Relaxed surfaces of PbHg2F6 (Cmce)

Miller indices refer to the conventional cell with roughly a = 5.6 Å, b = 17.3 Å, c = 5.7 Å. A slab's termination, or an adsorbate's site, needn't be the most stable one. Unless it was free, the lattice is the bulk crystal's, which may come from another functional.

A (131) slab (48 F, 16 Hg and 8 Pb atoms), relaxed in r2SCAN with the first 28 atoms held:
72
Lattice="7.998 0 0 -2.1754 10.5181 0 0 0 27.2535" pbc="T T F"
F 4.072 9.675 11.172
F -0.293 7.029 11.267
Hg 5.752 1.116 11.946
Hg 5.634 8.077 11.91
Pb -0.235 4.557 11.985
Pb 3.764 4.557 11.985
Hg 1.777 7.998 12.023
Hg 1.894 1.038 12.059
F -0.176 2.086 12.702
F 3.823 2.235 12.806
F 1.765 5.74 12.805
F 1.281 9.958 12.797
F 5.764 5.89 12.909
F -1.868 9.487 13.475
F 3.339 7.867 13.778
F 5.881 0.946 14.344
F 1.882 1.096 14.448
F -0.176 4.601 14.447
F 0.19 7.396 14.457
F 3.823 4.75 14.551
Hg 1.753 5.798 15.194
Hg -0.305 9.356 15.23
Pb -0.117 2.279 15.269
Pb 3.882 2.279 15.269
Hg 5.893 5.72 15.307
Hg 3.835 9.278 15.343
F 1.765 10.325 15.987
F 5.397 7.679 16.081
F 0.244 9.047 7.593
F 1.71 5.467 7.82
F 3.732 2.26 7.941
F 5.722 5.415 7.87
F 3.617 9.439 8.163
F 1.152 1.286 8.497
Pb 3.656 6.972 8.598
Hg 1.863 3.391 8.682
Hg 5.611 3.454 8.721
Pb -0.209 6.799 8.676
Hg 1.232 10.458 8.731
Hg 5.453 10.256 9.021
F 6.327 1.565 9.375
F 5.727 7.928 9.393
F -0.171 4.436 9.454
F 3.689 4.66 9.534
F 1.698 7.896 9.69
F 3.817 1.032 10.455
F -0.962 9.957 10.659
F 3.8 6.928 11.01
F 1.788 3.2 11.105
F 5.745 3.367 11.252
F 5.9 3.469 16.002
F 1.859 3.636 16.149
F 5.669 10.426 16.244
F 2.433 7.397 16.594
F -0.169 5.804 16.798
F -0.226 9.458 17.563
F -0.042 2.176 17.72
F 3.818 2.4 17.8
F 5.318 5.271 17.878
F 3.743 9.426 17.86
Hg 4.017 7.098 18.232
Hg 6.034 3.382 18.533
Hg 0.24 6.896 18.523
Pb 3.856 0.037 18.577
Hg 1.784 3.445 18.571
Pb 5.813 10.382 18.656
F 2.495 5.55 18.757
F 5.853 7.915 19.091
F -0.085 4.576 19.313
F 1.937 1.369 19.434
F 5.923 1.421 19.384
F 1.228 8.307 19.661

A (111) slab (36 F, 12 Hg and 6 Pb atoms), relaxed in r2SCAN with the first 18 atoms held:
54
Lattice="7.998 0 0 1.9408 8.8699 0 0 0 25.4545" pbc="T T F"
F 7.822 2.754 11.104
F 3.823 2.931 11.145
Hg 1.753 4.142 11.355
Hg 5.893 4.111 11.489
F 5.397 6.218 11.482
F 2.249 6.032 12.286
F 7.822 8.191 12.362
F 3.823 8.368 12.403
Pb 3.882 0.901 12.727
Pb 7.881 0.901 12.727
F 5.881 2.303 13.052
F 1.882 2.481 13.093
F 7.456 4.639 13.168
F 4.307 4.453 13.972
Hg 3.811 6.56 13.966
Hg 7.951 6.529 14.099
F 5.881 7.74 14.309
F 1.882 7.917 14.35
F 7.975 3.736 7.113
F 3.731 3.866 7.06
Hg 5.151 5.116 7.73
Hg 9.043 5.262 7.868
F 6.547 6.507 8.071
F 1.771 7.062 8.342
F 5.729 0.393 8.644
F 1.846 0.313 8.718
Pb 7.803 1.701 8.798
Pb 3.756 1.873 8.877
F 5.839 3.27 9.247
F 1.714 3.177 9.253
F 3.511 5.349 9.56
Hg 7.66 7.55 10.09
Hg 3.697 7.409 10.232
F 8.051 5.432 10.251
F 3.812 0.018 10.433
F 9.755 8.799 10.455
F 3.951 1.783 15.021
F 7.947 1.872 15
Hg 6.007 3.263 15.222
F 1.653 5.24 15.204
Hg 2.044 3.121 15.365
F 6.193 5.322 15.895
F 3.865 7.402 16.208
F 7.99 7.494 16.202
Pb 5.948 8.798 16.577
Pb 7.959 0.1 16.657
F 5.918 1.488 16.736
F 2.034 1.409 16.81
F 7.934 3.609 17.113
F 3.157 4.164 17.384
Hg 8.659 5.409 17.587
Hg 4.554 5.556 17.724
F 1.729 6.935 18.341
F 5.973 6.805 18.394

A (101) slab (72 F, 24 Hg and 12 Pb atoms), relaxed in r2SCAN with the first 36 atoms held:
108
Lattice="7.998 0 0 0 17.2835 0 0 0 25.2386" pbc="T T F"
F 3.574 3.741 11.207
F 7.573 13.542 11.207
Pb 0 0 11.62
Pb 3.999 0 11.62
F 1.999 1.44 11.62
F 5.998 1.622 11.62
Hg 7.927 5.793 11.551
F 1.999 7.02 11.62
F 5.998 7.202 11.62
F 1.999 10.082 11.62
F 5.998 10.263 11.62
Hg 3.928 11.491 11.551
F 1.999 15.662 11.62
F 5.998 15.844 11.62
Hg 4.07 5.793 11.689
Hg 0.071 11.491 11.689
F 0.425 3.741 12.033
F 4.424 13.542 12.033
F 5.632 4.9 13.206
F 1.633 12.383 13.206
Hg 1.987 2.849 13.55
Hg 5.986 14.434 13.55
F 0.059 1.44 13.619
F 4.058 1.622 13.619
F 0.059 7.02 13.619
F 4.058 7.202 13.619
Pb 2.058 8.642 13.619
Pb 6.057 8.642 13.619
F 0.059 10.082 13.619
F 4.058 10.263 13.619
F 0.059 15.662 13.619
F 4.058 15.844 13.619
Hg 6.128 2.849 13.687
Hg 2.129 14.434 13.687
F 2.483 4.9 14.031
F 6.482 12.383 14.031
F 1.823 6.936 7.456
F 6.142 7.152 7.526
F 2.143 10.132 7.526
F 5.822 10.348 7.456
Pb 7.961 0.068 7.643
Pb 3.962 17.216 7.643
F 5.921 1.416 7.736
F 1.922 15.867 7.736
F 4.73 4.218 7.799
Hg 3.298 5.616 7.801
Hg 7.297 11.668 7.801
F 0.731 13.065 7.799
F 1.97 1.455 7.891
Hg 7.238 5.504 7.933
Hg 3.239 11.779 7.933
F 5.969 15.828 7.891
F 7.933 3.62 7.987
F 3.934 13.663 7.987
F 3.985 1.37 9.52
Hg 5.869 2.761 9.537
Hg 1.87 14.522 9.537
F 7.984 15.913 9.52
F 7.93 1.378 9.583
F 1.668 5.001 9.553
F 3.998 7.095 9.643
Pb 1.91 8.566 9.552
Pb 5.909 8.717 9.552
F -0.001 10.189 9.643
F 5.667 12.282 9.553
F 3.931 15.905 9.583
Hg 1.889 2.853 9.724
F 7.861 7.197 9.7
F 3.862 10.087 9.7
Hg 5.888 14.43 9.724
F 6.214 4.78 10.194
F 2.215 12.503 10.194
F 7.841 3.862 15.045
F 3.842 13.422 15.045
F 6.194 1.445 15.538
Hg 4.168 5.788 15.514
Hg 0.169 11.495 15.514
F 2.195 15.838 15.538
F 2.059 1.547 15.595
F 6.058 15.737 15.595
Pb 4.147 0.075 15.687
F 4.39 3.64 15.686
Hg 0.188 5.881 15.702
F 2.072 7.271 15.719
F 6.125 7.263 15.655
F 2.126 10.02 15.655
F 6.071 10.012 15.719
Hg 4.187 11.403 15.702
F 0.391 13.643 15.686
Pb 0.148 17.208 15.687
Hg 6.817 3.137 17.306
F 6.122 5.022 17.252
F 4.087 7.186 17.348
F 0.088 10.097 17.348
F 2.123 12.262 17.252
Hg 2.818 14.146 17.306
Hg 2.759 3.026 17.438
F 1.327 4.423 17.439
F 5.326 12.86 17.439
Hg 6.758 14.257 17.438
F 0.136 7.226 17.503
F 4.135 10.058 17.503
Pb 6.094 8.574 17.596
Pb 2.095 8.71 17.596
F 7.913 1.49 17.712
F 3.914 15.794 17.712
F 4.234 1.706 17.783
F 0.235 15.577 17.783

A (130) slab (36 F, 12 Hg and 6 Pb atoms), relaxed in r2SCAN with the first 20 atoms held:
54
Lattice="5.7377 0 0 0 12.0222 0 0 0 27.2411" pbc="T T F"
F 0.592 10.436 11.215
F 3.461 11.27 12.021
F 1.434 1.74 12.493
F 4.303 1.87 12.62
Pb 0 3.874 12.619
F 1.434 5.877 12.619
Hg 0.099 7.858 12.597
Hg 5.639 11.911 12.641
F 4.303 6.007 12.745
F 2.276 8.5 13.218
F 5.145 9.333 14.023
F 1.434 11.825 14.496
Pb 2.869 1.937 14.622
F 1.434 3.94 14.621
Hg 2.77 5.921 14.6
Hg 2.967 9.974 14.644
F 4.303 11.956 14.622
F 4.303 4.071 14.748
F 0.592 6.563 15.22
F 3.461 7.396 16.026
F 0.453 1.94 7.944
F 1.34 9.863 8.386
Hg 5.733 3.85 8.603
F 4.431 5.587 8.567
Pb 5.701 7.933 8.635
F 1.327 5.773 8.661
F 4.392 9.976 8.808
Hg 0.242 11.709 8.912
F 2.49 0.136 9.398
F 5.185 1.044 10.343
F 1.454 7.941 10.424
Hg 2.793 9.897 10.447
F 1.532 3.675 10.525
Pb 2.875 5.783 10.492
F 4.259 3.728 10.553
F 4.451 7.921 10.62
Hg 2.958 1.769 10.716
Hg 0.089 4.041 16.525
F 1.583 9.911 16.621
Pb 0.007 0.027 16.749
F 1.39 2.082 16.688
F 4.401 2.135 16.717
Hg 5.661 7.935 16.794
F 4.323 9.891 16.817
F 2.317 4.766 16.899
F 5.359 5.674 17.843
Hg 3.111 6.124 18.329
F 1.523 7.856 18.433
F 4.196 0.037 18.58
Hg 2.864 1.961 18.638
Pb 2.832 9.899 18.606
F 1.562 0.223 18.675
F 4.209 7.97 18.855
F 3.322 3.87 19.297
